Relaxed structures from a DFT study of Cl substituting for Al at the coincidence interface of RuAl(110) with Ti(0001)

They can include metastable forms and reference structures, such as a clean host or a free molecule. Learned potentials proposed many of the starting structures, and made any amorphous part.

A periodic cell (Al59ClRu60Ti72), relaxed in r2SCAN with the first 38 atoms held:
192
Lattice="8.9482 4.2182 0 -2.9827 12.6547 0 -0.1492 -0.9537 22.2344" pbc="T T T"
Ti 2.856 1.254 19.24
Ti 2.778 13.701 19.25
Ti -0.05 1.439 19.283
Ti -1.22 3.969 19.327
Ti 4.975 8.47 19.323
Ti 6.72 10.925 19.283
Ti 3.974 11.203 19.319
Ti 5.659 13.474 19.33
Ti 6.041 5.853 19.366
Ti 3.259 6.085 19.406
Ti 0.498 6.358 19.377
Ti 2.273 8.807 19.404
Ti -0.477 9.043 19.405
Ti 7.348 3.346 19.546
Ti 4.458 3.516 19.536
Ti 1.592 3.727 19.467
Ti 1.17 11.446 19.471
Ti -1.696 11.624 19.53
Ru 5.856 7.551 21.419
Ru 5.816 11.782 21.43
Ru -0.094 3.385 21.458
Ru 2.894 3.369 21.535
Ru -0.136 7.584 21.454
Ru 2.866 7.565 21.456
Ru -0.166 11.747 21.544
Ru 2.815 11.728 21.479
Ru -0.139 -0.886 21.566
Ru 5.859 3.344 21.566
Al 1.38 1.241 21.705
Al 4.337 1.221 21.696
Al -1.605 5.46 21.748
Al 4.301 13.88 21.736
Al 4.407 5.44 21.793
Al 7.379 5.45 21.752
Al 1.424 5.458 21.792
Al -1.681 9.682 21.786
Al 1.304 9.677 21.804
Al 4.324 9.673 21.759
Ru 0.037 2.198 1.521
Ru 3.006 2.186 1.504
Al 1.526 4.3 1.512
Al 4.507 4.293 1.534
Al 7.479 4.294 1.543
Ru 0.026 6.407 1.538
Ru 6.012 6.412 1.547
Al -1.482 8.51 1.494
Al 1.514 8.514 1.503
Al 4.505 8.517 1.498
Al 7.492 8.52 1.492
Ru 5.988 10.622 1.531
Al -1.481 12.733 1.536
Al 1.507 12.728 1.518
Al 4.481 12.725 1.489
Ru 2.991 14.829 1.513
Ru 5.963 14.831 1.54
Ru 3.025 6.408 1.559
Ru 0.001 10.618 1.564
Ru 3.001 10.62 1.551
Ru 0.019 0.073 3.632
Al 1.52 2.187 3.644
Al 4.496 2.182 3.643
Ru 0.029 4.3 3.616
Ru 3.013 4.295 3.624
Ru 5.99 4.293 3.63
Ru 0.023 8.511 3.615
Ru 3.004 8.513 3.621
Ru 5.995 8.52 3.614
Ru 0.016 12.725 3.622
Ru 3.01 12.726 3.622
Ru 5.979 12.725 3.61
Al -1.465 6.404 3.66
Al 1.521 6.405 3.664
Al 4.509 6.408 3.671
Al 7.492 6.407 3.66
Al -1.485 10.616 3.669
Al 1.513 10.62 3.671
Al 4.495 10.617 3.666
Al 4.487 14.838 3.657
Ru 3.009 2.192 5.746
Al 1.529 4.301 5.718
Al 4.509 4.3 5.736
Al 7.476 4.297 5.74
Al -1.478 8.512 5.708
Al 1.502 8.519 5.747
Al 4.498 8.519 5.723
Al 7.494 8.518 5.717
Al -1.48 12.731 5.729
Al 1.496 12.731 5.696
Al 4.527 12.73 5.74
Ru 0.029 2.187 5.753
Ru 0.037 6.413 5.76
Ru 3.009 6.415 5.772
Ru 5.994 6.414 5.763
Ru 0.02 10.615 5.766
Ru 3.004 10.627 5.778
Ru 5.992 10.625 5.762
Ru 3.009 14.838 5.756
Ru 5.984 14.837 5.766
Al 1.521 2.186 7.836
Al 4.492 2.202 7.837
Ru 0.063 4.294 7.832
Al 7.492 6.404 7.843
Ru 6.001 8.52 7.833
Ru 0.015 12.739 7.829
Ru 2.972 12.727 7.793
Ru 0.006 0.064 7.87
Ru 3.028 4.313 7.859
Ru 5.995 4.297 7.886
Al -1.435 6.38 7.855
Al 1.526 6.42 7.892
Al 4.509 6.415 7.873
Ru -0.019 8.508 7.857
Ru 2.999 8.524 7.859
Al -1.453 10.639 7.873
Al 1.488 10.604 7.894
Al 4.508 10.63 7.875
Ru 6.034 12.736 7.876
Al 4.497 14.828 7.868
Al 4.565 8.516 9.828
Al 7.531 8.469 9.804
Al 4.314 12.715 9.81
Al 1.471 12.759 9.818
Al 1.591 4.295 9.87
Al 4.508 4.322 9.923
Al 7.481 4.279 9.927
Al 1.472 8.502 9.887
Al -1.51 12.77 9.852
Ru 0.046 2.201 10.053
Ru 3.001 2.196 10.053
Ru 6.036 6.428 10.083
Ru 3.054 6.472 10.149
Ru 6.052 10.606 10.061
Ru 2.968 14.831 10.067
Ru 6.024 14.814 10.086
Ru 0.07 6.275 10.198
Ru 2.988 10.591 10.173
Ru 0.045 10.737 10.244
Cl -2.022 8.473 10.639
Ti 4.403 2.061 12.091
Ti 1.512 2.206 12.073
Ti 7.577 6.563 12.093
Ti 4.715 6.772 12.148
Ti 4.301 14.509 12.1
Ti 0.217 4.738 12.241
Ti 6.374 9.171 12.188
Ti 3.609 9.403 12.233
Ti 2.632 12.156 12.216
Ti -0.162 12.356 12.23
Ti -0.011 -0.119 12.331
Ti 1.913 7.026 12.317
Ti -0.793 7.305 12.339
Ti 0.946 9.78 12.344
Ti 5.282 11.798 12.322
Ti 5.999 4.299 12.387
Ti 3.101 4.52 12.365
Ti -1.814 10.046 12.433
Ti 2.897 1.303 14.511
Ti 0.044 1.52 14.528
Ti 5.52 13.456 14.529
Ti 2.755 13.732 14.484
Ti 7.406 3.373 14.622
Ti 1.679 3.816 14.612
Ti -1.145 4.034 14.562
Ti 6.175 5.956 14.563
Ti 3.373 6.157 14.615
Ti 0.55 6.351 14.633
Ti 5.011 8.48 14.569
Ti 2.216 8.698 14.646
Ti -0.567 8.948 14.629
Ti 6.675 10.83 14.551
Ti 3.838 11.057 14.581
Ti 1.065 11.369 14.623
Ti 4.527 3.602 14.651
Ti -1.695 11.632 14.677
Ti 4.333 1.964 16.978
Ti 1.471 2.18 16.98
Ti 7.583 6.622 16.989
Ti 4.796 6.867 17.015
Ti -0.788 7.384 17.024
Ti 6.474 9.257 17.009
Ti 3.679 9.501 17.014
Ti -1.919 9.954 17.046
Ti 5.333 11.849 16.982
Ti 2.515 12.063 17.011
Ti 4.202 14.4 16.994
Ti -0.141 -0.183 17.098
Ti 5.975 4.26 17.113
Ti 3.144 4.497 17.119
Ti 0.336 4.755 17.075
Ti 2.002 7.128 17.071
Ti 0.891 9.752 17.05
Ti -0.293 12.264 17.075

A periodic cell (Al59ClRu60Ti72), relaxed in r2SCAN with the first 38 atoms held:
192
Lattice="8.9482 4.2182 0 -2.9827 12.6547 0 -0.1492 -0.9537 22.2344" pbc="T T T"
Ti 2.856 1.254 19.24
Ti 2.778 13.701 19.25
Ti -0.05 1.439 19.283
Ti -1.22 3.969 19.327
Ti 4.975 8.47 19.323
Ti 6.72 10.925 19.283
Ti 3.974 11.203 19.319
Ti 5.659 13.474 19.33
Ti 6.041 5.853 19.366
Ti 3.259 6.085 19.406
Ti 0.498 6.358 19.377
Ti 2.273 8.807 19.404
Ti -0.477 9.043 19.405
Ti 7.348 3.346 19.546
Ti 4.458 3.516 19.536
Ti 1.592 3.727 19.467
Ti 1.17 11.446 19.471
Ti -1.696 11.624 19.53
Ru 5.856 7.551 21.419
Ru 5.816 11.782 21.43
Ru -0.094 3.385 21.458
Ru 2.894 3.369 21.535
Ru -0.136 7.584 21.454
Ru 2.866 7.565 21.456
Ru -0.166 11.747 21.544
Ru 2.815 11.728 21.479
Ru -0.139 -0.886 21.566
Ru 5.859 3.344 21.566
Al 1.38 1.241 21.705
Al 4.337 1.221 21.696
Al -1.605 5.46 21.748
Al 4.301 13.88 21.736
Al 4.407 5.44 21.793
Al 7.379 5.45 21.752
Al 1.424 5.458 21.792
Al -1.681 9.682 21.786
Al 1.304 9.677 21.804
Al 4.324 9.673 21.759
Ru 0.033 2.191 1.521
Ru 3.001 2.182 1.504
Al 1.519 4.294 1.511
Al 4.501 4.289 1.535
Al 7.474 4.288 1.542
Ru 0.021 6.401 1.538
Ru 6.009 6.407 1.545
Al -1.49 8.506 1.492
Al 1.506 8.51 1.5
Al 4.503 8.512 1.49
Al 7.487 8.515 1.492
Ru 5.983 10.616 1.531
Al -1.484 12.728 1.537
Al 1.498 12.723 1.514
Al 4.481 12.721 1.496
Ru 2.986 14.825 1.514
Ru 5.959 14.825 1.54
Ru 3.019 6.402 1.558
Ru -0.004 10.612 1.562
Ru 2.997 10.616 1.553
Ru 0.01 0.066 3.628
Al 1.511 2.178 3.646
Al 4.483 2.176 3.643
Ru 0.019 4.292 3.615
Ru 3 4.289 3.626
Ru 5.982 4.283 3.629
Ru 0.005 8.502 3.612
Ru 3.002 8.507 3.609
Ru 5.981 8.509 3.614
Ru 0.009 12.717 3.625
Ru 2.99 12.716 3.615
Ru 5.98 12.718 3.617
Al -1.481 6.394 3.659
Al 1.507 6.398 3.661
Al 4.505 6.396 3.661
Al 7.481 6.399 3.659
Al -1.49 10.61 3.673
Al 1.497 10.609 3.672
Al 4.49 10.613 3.669
Al 4.479 14.826 3.656
Al 1.509 4.288 5.725
Al 4.495 4.285 5.731
Al 7.465 4.283 5.735
Ru 3.008 6.399 5.748
Al -1.461 8.504 5.746
Al 1.499 8.504 5.703
Al 4.468 8.51 5.73
Al 7.48 8.505 5.71
Al -1.493 12.719 5.722
Al 1.488 12.72 5.713
Al 4.48 12.718 5.702
Ru 0.011 2.178 5.753
Ru 2.993 2.18 5.75
Ru 0.008 6.399 5.756
Ru 5.976 6.401 5.762
Ru 0.007 10.606 5.779
Ru 2.986 10.61 5.772
Ru 5.978 10.612 5.774
Ru 2.991 14.829 5.752
Ru 5.975 14.823 5.768
Al 1.5 2.175 7.835
Al 4.478 2.177 7.838
Ru 0.015 4.278 7.841
Al 1.511 6.367 7.821
Ru 2.952 8.496 7.841
Ru 5.981 8.499 7.817
Ru -0.019 12.715 7.836
Ru 2.98 12.717 7.812
Ru 5.954 12.709 7.827
Ru -0.003 0.053 7.866
Ru 3.018 4.289 7.853
Ru 5.978 4.289 7.875
Al -1.467 6.398 7.878
Al 4.477 6.403 7.88
Al 7.47 6.384 7.852
Ru 0.048 8.506 7.876
Al -1.492 10.595 7.892
Al 1.491 10.62 7.914
Al 4.468 10.589 7.885
Al 4.47 14.83 7.859
Al 1.551 4.242 9.842
Al -1.57 8.488 9.847
Al 4.528 8.491 9.831
Al 7.502 8.461 9.82
Al 4.417 12.712 9.815
Al 1.46 12.767 9.802
Al 4.498 4.3 9.906
Al 7.455 4.279 9.923
Al -1.54 12.726 9.872
Ru 0.022 2.177 10.062
Ru 2.977 2.173 10.051
Ru 0.039 6.336 10.102
Ru 2.953 6.403 10.103
Ru 5.99 6.418 10.096
Ru 2.955 14.816 10.069
Ru 5.92 14.779 10.129
Ru 5.981 10.565 10.163
Ru -0.034 10.727 10.242
Ru 2.992 10.654 10.204
Cl 1.398 8.149 10.633
Ti 4.411 2.055 12.064
Ti 1.514 2.203 12.093
Ti 7.574 6.572 12.094
Ti 4.317 14.518 12.119
Ti 0.248 4.727 12.25
Ti 4.712 6.801 12.194
Ti 6.419 9.174 12.226
Ti -1.778 10.048 12.22
Ti 5.471 11.94 12.206
Ti 2.668 12.167 12.183
Ti -0.127 12.365 12.226
Ti 3.125 4.521 12.333
Ti -0.809 7.326 12.294
Ti 3.779 9.559 12.302
Ti 1.026 9.788 12.326
Ti -0.033 -0.101 12.353
Ti 6.002 4.314 12.387
Ti 1.99 6.963 12.543
Ti 2.914 1.306 14.515
Ti 0.071 1.535 14.533
Ti 5.601 13.496 14.522
Ti 2.772 13.74 14.499
Ti 7.416 3.388 14.644
Ti 4.537 3.582 14.643
Ti 1.714 3.856 14.604
Ti -1.104 4.03 14.583
Ti 6.212 5.966 14.566
Ti 5.032 8.46 14.612
Ti -0.54 8.979 14.552
Ti 6.682 10.844 14.564
Ti 3.914 11.14 14.567
Ti 1.129 11.382 14.606
Ti -1.665 11.608 14.624
Ti 3.44 6.106 14.678
Ti 0.512 6.354 14.67
Ti 2.264 8.757 14.661
Ti 4.346 1.959 16.98
Ti 1.48 2.193 16.981
Ti 7.594 6.616 16.997
Ti 4.814 6.872 17.04
Ti -0.783 7.404 17.016
Ti 6.492 9.261 17.013
Ti 3.699 9.522 17.018
Ti 0.889 9.75 17.043
Ti -1.904 9.962 17.025
Ti 5.342 11.862 16.978
Ti 2.521 12.061 17.009
Ti 4.215 14.397 16.993
Ti -0.12 -0.183 17.092
Ti 5.979 4.262 17.114
Ti 3.155 4.492 17.127
Ti 0.351 4.762 17.08
Ti 2.018 7.135 17.078
Ti -0.286 12.265 17.065

A periodic cell (Al59ClRu60Ti72), relaxed in r2SCAN with the first 38 atoms held:
192
Lattice="8.9482 4.2182 0 -2.9827 12.6547 0 -0.1492 -0.9537 22.2344" pbc="T T T"
Ti 2.856 1.254 19.24
Ti 2.778 13.701 19.25
Ti -0.05 1.439 19.283
Ti -1.22 3.969 19.327
Ti 4.975 8.47 19.323
Ti 6.72 10.925 19.283
Ti 3.974 11.203 19.319
Ti 5.659 13.474 19.33
Ti 6.041 5.853 19.366
Ti 3.259 6.085 19.406
Ti 0.498 6.358 19.377
Ti 2.273 8.807 19.404
Ti -0.477 9.043 19.405
Ti 7.348 3.346 19.546
Ti 4.458 3.516 19.536
Ti 1.592 3.727 19.467
Ti 1.17 11.446 19.471
Ti -1.696 11.624 19.53
Ru 5.856 7.551 21.419
Ru 5.816 11.782 21.43
Ru -0.094 3.385 21.458
Ru 2.894 3.369 21.535
Ru -0.136 7.584 21.454
Ru 2.866 7.565 21.456
Ru -0.166 11.747 21.544
Ru 2.815 11.728 21.479
Ru -0.139 -0.886 21.566
Ru 5.859 3.344 21.566
Al 1.38 1.241 21.705
Al 4.337 1.221 21.696
Al -1.605 5.46 21.748
Al 4.301 13.88 21.736
Al 4.407 5.44 21.793
Al 7.379 5.45 21.752
Al 1.424 5.458 21.792
Al -1.681 9.682 21.786
Al 1.304 9.677 21.804
Al 4.324 9.673 21.759
Ru 0.037 2.195 1.517
Ru 3.007 2.186 1.502
Al 1.52 4.298 1.503
Al 4.506 4.294 1.534
Al 7.485 4.292 1.537
Ru 0.026 6.406 1.538
Ru 6.013 6.41 1.546
Al -1.484 8.509 1.494
Al 1.514 8.515 1.502
Al 4.506 8.515 1.496
Al 7.493 8.519 1.491
Ru 5.989 10.62 1.531
Al -1.478 12.731 1.539
Al 1.503 12.725 1.522
Al 4.481 12.725 1.492
Ru 2.988 14.829 1.512
Ru 5.964 14.828 1.536
Ru 3.023 6.405 1.558
Ru 0 10.619 1.562
Ru 3.001 10.621 1.552
Ru 0.02 0.073 3.629
Al 1.515 2.187 3.636
Al 4.492 2.187 3.643
Ru 0.031 4.301 3.614
Ru 2.998 4.29 3.616
Ru 6.001 4.289 3.62
Ru 0.018 8.51 3.61
Ru 3.007 8.515 3.615
Ru 5.999 8.518 3.611
Ru 0.011 12.741 3.633
Ru 3.008 12.74 3.624
Ru 5.983 12.723 3.61
Al 4.493 14.837 3.644
Al -1.465 6.404 3.664
Al 1.517 6.408 3.666
Al 4.509 6.413 3.663
Al 7.495 6.408 3.657
Al -1.483 10.62 3.666
Al 1.507 10.623 3.668
Al 4.498 10.621 3.663
Al 4.502 4.404 5.63
Ru 0.043 2.186 5.745
Al 1.528 4.298 5.725
Al 7.478 4.3 5.735
Al -1.476 8.508 5.716
Al 1.51 8.519 5.718
Al 4.508 8.51 5.712
Al 7.509 8.519 5.718
Al -1.487 12.719 5.737
Al 1.498 12.653 5.69
Al 4.499 12.721 5.722
Ru 3.033 2.171 5.813
Ru 0.032 6.41 5.771
Ru 3 6.418 5.775
Ru 6.009 6.416 5.766
Ru 0.005 10.599 5.769
Ru 3.013 10.606 5.768
Ru 5.992 10.62 5.774
Ru 2.985 14.825 5.806
Ru 5.971 14.834 5.757
Cl 4.51 2.495 7.539
Al 7.498 6.42 7.843
Ru 3.013 8.518 7.838
Ru 6.014 8.524 7.823
Ru 2.975 12.718 7.83
Ru 6.001 12.713 7.848
Ru -0.023 0.065 7.88
Al 1.449 2.152 7.865
Ru 5.969 4.247 7.911
Ru 0.075 4.309 7.855
Ru 3.05 4.259 7.897
Al -1.444 6.397 7.889
Al 1.53 6.418 7.896
Al 4.513 6.411 7.87
Ru 0.02 8.512 7.856
Al -1.478 10.619 7.89
Al 1.505 10.603 7.897
Al 4.482 10.636 7.887
Ru -0.018 12.679 7.858
Al 4.564 14.802 7.893
Al 4.564 8.505 9.817
Al 7.544 8.504 9.831
Al 1.448 12.726 9.848
Al 4.435 12.712 9.819
Al 1.568 4.309 9.902
Al 7.472 4.282 9.948
Al -1.478 8.492 9.875
Al 1.531 8.508 9.867
Al -1.524 12.719 9.883
Al 4.513 4.345 10.023
Ru 0.028 2.198 10.066
Ru 2.974 2.178 10.107
Ru 6.039 6.435 10.063
Ru 3.05 6.463 10.125
Ru 2.98 14.808 10.133
Ru 0.048 6.391 10.196
Ru 0.001 10.615 10.223
Ru 2.995 10.613 10.185
Ru 5.993 10.599 10.162
Ru 5.969 14.779 10.159
Ti 4.399 2.025 12.097
Ti 1.521 2.189 12.051
Ti 7.567 6.571 12.103
Ti 4.705 6.732 12.143
Ti 4.288 14.486 12.109
Ti 6.36 9.152 12.217
Ti 3.62 9.382 12.228
Ti 5.388 11.839 12.232
Ti 2.63 12.106 12.233
Ti 0.207 4.722 12.291
Ti 1.91 6.989 12.307
Ti -0.828 7.287 12.339
Ti 0.924 9.736 12.315
Ti -1.834 10.017 12.298
Ti -0.161 12.336 12.279
Ti -0.032 -0.116 12.361
Ti 6.004 4.29 12.415
Ti 3.086 4.495 12.412
Ti 2.889 1.296 14.516
Ti 0.051 1.518 14.533
Ti 5.545 13.446 14.536
Ti 2.742 13.712 14.513
Ti 7.397 3.365 14.647
Ti 1.667 3.804 14.631
Ti -1.148 4.036 14.594
Ti 6.176 5.947 14.568
Ti 3.371 6.152 14.62
Ti 0.557 6.352 14.642
Ti 5.002 8.458 14.581
Ti 2.209 8.695 14.627
Ti -0.585 8.956 14.607
Ti 6.674 10.82 14.592
Ti 3.882 11.068 14.559
Ti 1.091 11.344 14.615
Ti 4.531 3.587 14.671
Ti -1.7 11.586 14.651
Ti 4.334 1.955 16.979
Ti 1.471 2.177 16.984
Ti 7.589 6.614 16.989
Ti 4.801 6.862 17.019
Ti -0.785 7.385 17.024
Ti 6.471 9.25 17.02
Ti 3.679 9.504 17.003
Ti 0.886 9.74 17.044
Ti -1.918 9.948 17.041
Ti 5.332 11.849 16.976
Ti 2.519 12.054 17.014
Ti 4.205 14.392 16.996
Ti -0.131 -0.19 17.101
Ti 5.978 4.254 17.122
Ti 3.146 4.494 17.127
Ti 0.337 4.759 17.084
Ti 2.009 7.129 17.068
Ti -0.291 12.256 17.068

A periodic cell (Al59ClRu60Ti72), relaxed in r2SCAN with the first 38 atoms held:
192
Lattice="8.9482 4.2182 0 -2.9827 12.6547 0 -0.1492 -0.9537 22.2344" pbc="T T T"
Ti 2.856 1.254 19.24
Ti 2.778 13.701 19.25
Ti -0.05 1.439 19.283
Ti -1.22 3.969 19.327
Ti 4.975 8.47 19.323
Ti 6.72 10.925 19.283
Ti 3.974 11.203 19.319
Ti 5.659 13.474 19.33
Ti 6.041 5.853 19.366
Ti 3.259 6.085 19.406
Ti 0.498 6.358 19.377
Ti 2.273 8.807 19.404
Ti -0.477 9.043 19.405
Ti 7.348 3.346 19.546
Ti 4.458 3.516 19.536
Ti 1.592 3.727 19.467
Ti 1.17 11.446 19.471
Ti -1.696 11.624 19.53
Ru 5.856 7.551 21.419
Ru 5.816 11.782 21.43
Ru -0.094 3.385 21.458
Ru 2.894 3.369 21.535
Ru -0.136 7.584 21.454
Ru 2.866 7.565 21.456
Ru -0.166 11.747 21.544
Ru 2.815 11.728 21.479
Ru -0.139 -0.886 21.566
Ru 5.859 3.344 21.566
Al 1.38 1.241 21.705
Al 4.337 1.221 21.696
Al -1.605 5.46 21.748
Al 4.301 13.88 21.736
Al 4.407 5.44 21.793
Al 7.379 5.45 21.752
Al 1.424 5.458 21.792
Al -1.681 9.682 21.786
Al 1.304 9.677 21.804
Al 4.324 9.673 21.759
Ru 0.036 2.189 1.519
Ru 3.005 2.18 1.503
Al 1.524 4.293 1.512
Al 4.507 4.286 1.541
Al 7.475 4.287 1.541
Ru 0.025 6.397 1.54
Ru 6.01 6.404 1.547
Al -1.484 8.503 1.494
Al 1.511 8.507 1.501
Al 4.505 8.51 1.492
Al 7.493 8.512 1.491
Ru 5.989 10.613 1.532
Al -1.482 12.725 1.535
Al 1.504 12.721 1.51
Al 4.48 12.719 1.494
Ru 2.989 14.824 1.513
Ru 5.96 14.824 1.54
Ru 3.023 6.398 1.561
Ru -0.001 10.611 1.561
Ru 3 10.613 1.55
Ru 0.01 0.06 3.627
Al 1.517 2.17 3.639
Al 4.495 2.172 3.638
Ru 0.03 4.283 3.618
Ru 3.007 4.28 3.63
Ru 5.992 4.28 3.641
Ru 0.016 8.499 3.612
Ru 3.007 8.499 3.61
Ru 5.994 8.505 3.61
Ru 0.019 12.714 3.618
Ru 2.994 12.712 3.617
Ru 5.981 12.715 3.611
Al -1.466 6.39 3.665
Al 1.516 6.392 3.671
Al 4.508 6.391 3.673
Al 7.486 6.394 3.655
Al -1.485 10.605 3.668
Al 1.505 10.604 3.671
Al 4.495 10.607 3.666
Al 4.481 14.821 3.658
Ru 0.019 2.171 5.743
Ru 3.009 2.169 5.737
Al 1.525 4.284 5.734
Al 4.497 4.283 5.739
Al -1.472 8.493 5.718
Al 1.511 8.498 5.713
Al 4.496 8.499 5.711
Al 7.494 8.502 5.715
Al -1.488 12.712 5.699
Al 1.489 12.71 5.723
Al 4.49 12.713 5.705
Al 7.499 4.275 5.77
Ru 0.029 6.39 5.777
Ru 3.01 6.389 5.774
Ru 5.997 6.387 5.766
Ru 0.011 10.601 5.772
Ru 2.997 10.604 5.769
Ru 5.989 10.606 5.769
Ru 2.997 14.827 5.757
Ru 5.981 14.818 5.764
Al 1.518 2.185 7.794
Al 4.467 2.151 7.841
Ru 0.022 8.482 7.848
Ru 2.996 8.491 7.84
Ru 6 8.489 7.817
Ru -0.039 12.696 7.821
Ru 2.99 12.709 7.813
Ru 5.972 12.693 7.831
Ru 0.073 0.038 7.896
Ru 0.039 4.272 7.852
Ru 3.029 4.277 7.884
Ru 5.981 4.273 7.873
Al -1.458 6.375 7.883
Al 1.528 6.374 7.896
Al 4.5 6.387 7.878
Al 7.498 6.363 7.854
Al -1.487 10.569 7.894
Al 1.502 10.598 7.882
Al 4.489 10.588 7.875
Al 4.488 14.828 7.854
Al -1.502 8.446 9.845
Al 4.542 8.484 9.819
Al 7.531 8.482 9.824
Al 1.462 12.69 9.801
Al 4.426 12.702 9.815
Al 7.423 4.235 9.909
Al 1.562 4.266 9.889
Al 4.508 4.285 9.928
Al 1.515 8.492 9.872
Ru 2.954 2.144 10.039
Ru 0.036 2.165 10.034
Ru 6.027 6.427 10.079
Ru 5.92 14.704 10.112
Ru 2.927 14.787 10.051
Ru 0.04 6.359 10.194
Ru 3.037 6.428 10.17
Ru 0.004 10.541 10.171
Ru 3.009 10.606 10.167
Ru 5.982 10.57 10.156
Cl 1.431 0.427 10.664
Ti 4.404 2.07 12.06
Ti 7.579 6.606 12.072
Ti 4.309 14.539 12.078
Ti 4.722 6.791 12.178
Ti 6.388 9.189 12.21
Ti 3.66 9.444 12.236
Ti -1.815 10.052 12.21
Ti 5.42 11.888 12.22
Ti 2.671 12.167 12.2
Ti 1.516 2.327 12.334
Ti 0.237 4.771 12.267
Ti 1.933 7.06 12.347
Ti -0.799 7.341 12.313
Ti 0.962 9.823 12.272
Ti -0.094 12.376 12.338
Ti -0.116 -0.081 12.41
Ti 6.004 4.315 12.388
Ti 3.081 4.56 12.354
Ti 2.92 1.307 14.535
Ti 5.562 13.491 14.503
Ti 2.758 13.743 14.483
Ti 0.028 1.535 14.563
Ti 4.503 3.609 14.624
Ti -1.122 4.045 14.563
Ti 6.187 5.973 14.557
Ti 3.391 6.175 14.625
Ti 5.018 8.485 14.588
Ti 2.217 8.738 14.626
Ti -0.581 8.998 14.571
Ti 6.686 10.846 14.583
Ti 3.899 11.108 14.558
Ti 1.116 11.369 14.62
Ti -1.692 11.611 14.612
Ti 7.377 3.377 14.664
Ti 1.693 3.889 14.673
Ti 0.543 6.393 14.656
Ti 4.348 1.977 16.978
Ti 1.471 2.202 17.018
Ti 7.584 6.631 16.992
Ti 4.802 6.88 17.03
Ti -0.786 7.412 17.023
Ti 6.478 9.268 17.012
Ti 3.682 9.522 16.999
Ti 0.885 9.749 17.036
Ti -1.918 9.966 17.024
Ti 5.335 11.864 16.974
Ti 2.515 12.069 17.01
Ti 4.208 14.394 16.992
Ti -0.128 -0.177 17.094
Ti 5.974 4.27 17.114
Ti 3.154 4.51 17.128
Ti 0.332 4.779 17.086
Ti 2.014 7.138 17.069
Ti -0.294 12.266 17.065
